Relaxed structures from a DFT study of Cu at the (11-24)[1-100] symmetric tilt grain boundary in hcp Ru

They can include metastable forms and reference structures, such as a clean host or a free molecule. Learned potentials proposed many of the starting structures, and made any amorphous part.

A slab (CuRu119, net moment 4.3 μB), relaxed in r2SCAN with the first 20 atoms held:
120
Lattice="4.6836 -6.8859 0 4.6836 6.8859 0 0 0 37.31" pbc="T T F"
Ru 4.282 -0.715 16.455
Ru 2.748 2.728 16.455
Ru 7.431 2.728 16.455
Ru 4.282 6.171 16.455
Ru 5.079 -5.176 17.073
Ru 1.951 -1.733 17.073
Ru 6.635 -1.733 17.073
Ru 5.079 1.71 17.073
Ru 4.288 -2.728 18.237
Ru 2.741 0.715 18.237
Ru 7.425 0.715 18.237
Ru 4.289 4.158 18.237
Ru 5.077 -5.18 19.399
Ru 1.953 -1.737 19.399
Ru 6.638 -1.737 19.399
Ru 5.076 1.706 19.399
Ru 4.279 -0.718 20.015
Ru 2.751 2.725 20.015
Ru 7.434 2.725 20.015
Ru 4.279 6.168 20.015
Cu 6.581 -0.709 5.699
Ru 4.302 -1.712 6.496
Ru 2.749 1.716 6.486
Ru 7.411 1.709 6.473
Ru 4.277 5.185 6.478
Ru 1.967 -2.765 7.249
Ru 6.655 -2.765 7.244
Ru 5.056 0.7 7.235
Ru 5.058 -6.204 7.267
Ru 4.321 -3.801 7.976
Ru 2.711 -0.37 7.974
Ru 7.43 -0.349 8.048
Ru 4.311 3.085 7.982
Ru 5.086 -1.444 8.864
Ru 1.947 2.005 8.857
Ru 6.627 2.005 8.851
Ru 5.093 5.448 8.861
Ru 4.304 -5.947 9.709
Ru 2.74 -2.513 9.69
Ru 7.415 -2.506 9.704
Ru 4.287 0.933 9.708
Ru 5.073 -3.571 10.537
Ru 1.958 -0.133 10.538
Ru 5.073 3.307 10.534
Ru 6.636 -0.135 10.552
Ru 4.295 -1.19 11.362
Ru 2.735 2.252 11.364
Ru 7.416 2.252 11.364
Ru 4.297 5.693 11.364
Ru 5.089 -5.691 12.217
Ru 1.944 -2.247 12.211
Ru 6.628 -2.249 12.216
Ru 5.085 1.198 12.215
Ru 4.303 -3.31 13.051
Ru 2.728 0.133 13.052
Ru 7.412 0.134 13.054
Ru 4.303 3.577 13.055
Ru 5.075 -0.922 13.898
Ru 1.955 2.52 13.898
Ru 6.639 2.522 13.897
Ru 5.075 5.963 13.896
Ru 4.259 -5.427 14.677
Ru 2.771 -1.986 14.677
Ru 7.454 -1.986 14.677
Ru 4.259 1.457 14.677
Ru 5.048 -3.057 15.61
Ru 1.982 0.386 15.611
Ru 6.665 0.386 15.611
Ru 5.048 3.829 15.611
Ru 5.047 -3.056 20.857
Ru 1.984 0.386 20.859
Ru 6.667 0.388 20.855
Ru 5.046 3.831 20.857
Ru 4.258 -5.437 21.796
Ru 2.772 -1.99 21.793
Ru 7.455 -1.992 21.796
Ru 4.262 1.451 21.798
Ru 5.075 -0.931 22.578
Ru 1.956 2.513 22.578
Ru 6.639 2.515 22.576
Ru 5.076 5.956 22.573
Ru 4.303 -3.316 23.421
Ru 2.728 0.13 23.426
Ru 7.408 0.127 23.427
Ru 4.303 3.569 23.424
Ru 5.083 -5.682 24.245
Ru 1.947 -2.244 24.245
Ru 6.628 -2.237 24.247
Ru 5.085 1.195 24.252
Ru 4.298 -1.2 25.114
Ru 2.733 2.25 25.113
Ru 7.421 2.248 25.107
Ru 4.292 5.69 25.104
Ru 5.076 -3.587 25.937
Ru 1.953 -0.127 25.932
Ru 5.08 3.305 25.926
Ru 6.638 -0.132 25.95
Ru 4.291 -5.963 26.77
Ru 2.722 -2.502 26.767
Ru 7.417 -2.506 26.777
Ru 4.304 0.926 26.768
Ru 5.085 -1.443 27.614
Ru 1.951 2.021 27.621
Ru 6.633 1.992 27.606
Ru 5.086 5.436 27.588
Ru 4.276 -3.847 28.431
Ru 2.74 -0.371 28.442
Ru 4.288 3.049 28.433
Ru 7.389 -0.37 28.515
Ru 5.048 -6.193 29.303
Ru 1.96 -2.73 29.321
Ru 6.661 -2.748 29.3
Ru 5.084 0.689 29.274
Ru 4.271 -1.761 30.032
Ru 7.381 1.795 30.034
Ru 4.35 5.173 29.979
Ru 2.737 1.761 30.081
Ru 5.101 -4.11 30.782
Ru 1.961 -0.637 30.808
Ru 5.077 2.752 30.789

A slab (CuRu119, net moment 4.8 μB), relaxed in r2SCAN with the first 20 atoms held:
120
Lattice="4.6836 -6.8859 0 4.6836 6.8859 0 0 0 37.31" pbc="T T F"
Ru 4.282 -0.715 16.455
Ru 2.748 2.728 16.455
Ru 7.431 2.728 16.455
Ru 4.282 6.171 16.455
Ru 5.079 -5.176 17.073
Ru 1.951 -1.733 17.073
Ru 6.635 -1.733 17.073
Ru 5.079 1.71 17.073
Ru 4.288 -2.728 18.237
Ru 2.741 0.715 18.237
Ru 7.425 0.715 18.237
Ru 4.289 4.158 18.237
Ru 5.077 -5.18 19.399
Ru 1.953 -1.737 19.399
Ru 6.638 -1.737 19.399
Ru 5.076 1.706 19.399
Ru 4.279 -0.718 20.015
Ru 2.751 2.725 20.015
Ru 7.434 2.725 20.015
Ru 4.279 6.168 20.015
Ru 4.287 -1.722 6.493
Ru 2.744 1.72 6.493
Ru 7.427 1.72 6.493
Ru 4.287 5.164 6.493
Ru 5.059 -6.205 7.266
Ru 1.97 -2.763 7.266
Ru 6.654 -2.763 7.266
Ru 5.059 0.68 7.266
Ru 4.314 -3.807 7.983
Ru 2.715 -0.365 7.982
Ru 7.399 -0.365 7.982
Ru 4.314 3.079 7.983
Ru 5.087 -1.439 8.863
Ru 1.944 2.005 8.863
Ru 6.628 2.005 8.863
Ru 5.087 5.447 8.863
Ru 4.294 -5.95 9.701
Ru 2.736 -2.507 9.701
Ru 7.42 -2.507 9.701
Ru 4.294 0.936 9.701
Ru 5.073 -3.573 10.542
Ru 1.957 -0.13 10.541
Ru 6.641 -0.13 10.542
Ru 5.073 3.312 10.542
Ru 4.295 -1.191 11.364
Ru 2.735 2.251 11.365
Ru 7.418 2.251 11.365
Ru 4.295 5.695 11.364
Ru 5.087 -5.691 12.215
Ru 1.944 -2.248 12.215
Ru 6.628 -2.248 12.215
Ru 5.086 1.195 12.215
Ru 4.302 -3.311 13.053
Ru 2.728 0.132 13.053
Ru 7.412 0.132 13.053
Ru 4.301 3.574 13.053
Ru 5.075 -0.923 13.898
Ru 1.955 2.521 13.898
Ru 6.639 2.52 13.898
Ru 5.075 5.963 13.898
Ru 4.259 -5.429 14.676
Ru 2.771 -1.986 14.677
Ru 7.455 -1.986 14.677
Ru 4.259 1.457 14.677
Ru 5.048 -3.056 15.612
Ru 1.982 0.387 15.612
Ru 6.666 0.386 15.612
Ru 5.048 3.83 15.612
Ru 5.047 -3.056 20.857
Ru 1.984 0.385 20.859
Ru 6.666 0.388 20.855
Ru 5.046 3.831 20.856
Ru 4.259 -5.436 21.796
Ru 2.773 -1.991 21.793
Ru 7.454 -1.993 21.796
Ru 4.261 1.45 21.797
Ru 5.075 -0.931 22.578
Ru 1.956 2.512 22.578
Ru 6.639 2.515 22.575
Ru 5.076 5.955 22.574
Ru 4.304 -3.316 23.425
Ru 2.727 0.129 23.426
Ru 7.409 0.128 23.426
Ru 4.304 3.571 23.422
Ru 5.085 -5.683 24.244
Ru 1.947 -2.244 24.246
Ru 6.629 -2.238 24.244
Ru 5.086 1.199 24.248
Ru 4.299 -1.197 25.114
Ru 2.735 2.248 25.112
Ru 7.419 2.246 25.109
Ru 4.294 5.688 25.106
Ru 5.077 -3.585 25.942
Ru 1.954 -0.132 25.934
Ru 6.635 -0.136 25.939
Ru 5.079 3.302 25.934
Ru 4.3 -5.961 26.767
Ru 2.728 -2.509 26.77
Ru 7.413 -2.509 26.778
Ru 4.299 0.928 26.763
Ru 5.085 -1.442 27.611
Ru 1.953 2.014 27.615
Ru 6.632 1.995 27.614
Ru 5.086 5.44 27.595
Ru 4.285 -3.838 28.44
Ru 4.287 3.058 28.446
Ru 2.74 -0.377 28.452
Ru 7.422 -0.356 28.453
Ru 5.057 -6.191 29.305
Ru 6.666 -2.76 29.313
Ru 1.964 -2.737 29.318
Ru 5.062 0.704 29.294
Ru 4.284 -1.743 30.041
Ru 7.392 1.782 30.049
Ru 4.341 5.175 30.009
Ru 2.728 1.746 30.066
Ru 5.09 -4.108 30.798
Cu 6.595 -0.678 30.817
Ru 1.954 -0.648 30.818
Ru 5.086 2.773 30.808

A slab (CuRu119, net moment 0.2 μB), relaxed in r2SCAN with the first 20 atoms held:
120
Lattice="4.6836 -6.8859 0 4.6836 6.8859 0 0 0 37.31" pbc="T T F"
Ru 4.282 -0.715 16.455
Ru 2.748 2.728 16.455
Ru 7.431 2.728 16.455
Ru 4.282 6.171 16.455
Ru 5.079 -5.176 17.073
Ru 1.951 -1.733 17.073
Ru 6.635 -1.733 17.073
Ru 5.079 1.71 17.073
Ru 4.288 -2.728 18.237
Ru 2.741 0.715 18.237
Ru 7.425 0.715 18.237
Ru 4.289 4.158 18.237
Ru 5.077 -5.18 19.399
Ru 1.953 -1.737 19.399
Ru 6.638 -1.737 19.399
Ru 5.076 1.706 19.399
Ru 4.279 -0.718 20.015
Ru 2.751 2.725 20.015
Ru 7.434 2.725 20.015
Ru 4.279 6.168 20.015
Cu 6.579 -0.71 5.699
Ru 4.299 -1.71 6.496
Ru 2.747 1.712 6.485
Ru 7.411 1.707 6.473
Ru 4.276 5.188 6.478
Ru 1.966 -2.766 7.249
Ru 6.656 -2.765 7.245
Ru 5.056 0.704 7.232
Ru 5.058 -6.202 7.264
Ru 4.321 -3.8 7.976
Ru 2.711 -0.371 7.976
Ru 7.43 -0.349 8.049
Ru 4.31 3.085 7.985
Ru 5.087 -1.444 8.863
Ru 1.948 2.005 8.855
Ru 6.627 2.005 8.851
Ru 5.093 5.447 8.861
Ru 4.304 -5.947 9.709
Ru 2.74 -2.514 9.69
Ru 7.415 -2.505 9.704
Ru 4.288 0.933 9.708
Ru 5.074 -3.571 10.537
Ru 1.958 -0.134 10.538
Ru 5.072 3.307 10.533
Ru 6.636 -0.134 10.552
Ru 4.295 -1.19 11.362
Ru 2.736 2.252 11.364
Ru 7.417 2.252 11.364
Ru 4.297 5.694 11.365
Ru 5.089 -5.691 12.216
Ru 1.944 -2.247 12.211
Ru 6.628 -2.249 12.216
Ru 5.085 1.198 12.215
Ru 4.302 -3.31 13.051
Ru 2.728 0.133 13.052
Ru 7.412 0.134 13.054
Ru 4.302 3.577 13.055
Ru 5.075 -0.922 13.898
Ru 1.955 2.52 13.898
Ru 6.639 2.522 13.897
Ru 5.075 5.963 13.896
Ru 4.259 -5.427 14.677
Ru 2.771 -1.986 14.677
Ru 7.454 -1.986 14.678
Ru 4.259 1.457 14.677
Ru 5.048 -3.057 15.61
Ru 1.982 0.386 15.611
Ru 6.665 0.386 15.611
Ru 5.048 3.829 15.611
Ru 5.047 -3.056 20.857
Ru 1.984 0.386 20.858
Ru 6.667 0.388 20.855
Ru 5.046 3.831 20.856
Ru 4.258 -5.437 21.796
Ru 2.772 -1.99 21.793
Ru 7.455 -1.992 21.796
Ru 4.262 1.451 21.798
Ru 5.075 -0.931 22.578
Ru 1.956 2.513 22.578
Ru 6.639 2.515 22.575
Ru 5.076 5.956 22.573
Ru 4.303 -3.316 23.422
Ru 2.727 0.13 23.425
Ru 7.408 0.127 23.427
Ru 4.303 3.569 23.424
Ru 5.083 -5.682 24.245
Ru 1.946 -2.244 24.245
Ru 6.628 -2.237 24.247
Ru 5.085 1.195 24.252
Ru 4.298 -1.2 25.114
Ru 2.733 2.25 25.113
Ru 7.421 2.248 25.107
Ru 4.292 5.69 25.105
Ru 5.076 -3.587 25.937
Ru 1.953 -0.127 25.931
Ru 5.08 3.305 25.925
Ru 6.638 -0.132 25.95
Ru 4.291 -5.963 26.77
Ru 2.722 -2.502 26.767
Ru 7.417 -2.507 26.777
Ru 4.304 0.926 26.769
Ru 5.085 -1.444 27.614
Ru 1.951 2.021 27.621
Ru 6.633 1.993 27.606
Ru 5.085 5.437 27.589
Ru 4.276 -3.847 28.431
Ru 2.741 -0.372 28.442
Ru 4.289 3.049 28.435
Ru 7.39 -0.369 28.515
Ru 5.047 -6.193 29.3
Ru 1.96 -2.729 29.317
Ru 6.661 -2.749 29.299
Ru 5.084 0.687 29.272
Ru 4.271 -1.761 30.032
Ru 7.382 1.795 30.035
Ru 4.35 5.173 29.98
Ru 2.737 1.762 30.084
Ru 5.101 -4.111 30.783
Ru 1.96 -0.634 30.808
Ru 5.073 2.752 30.791
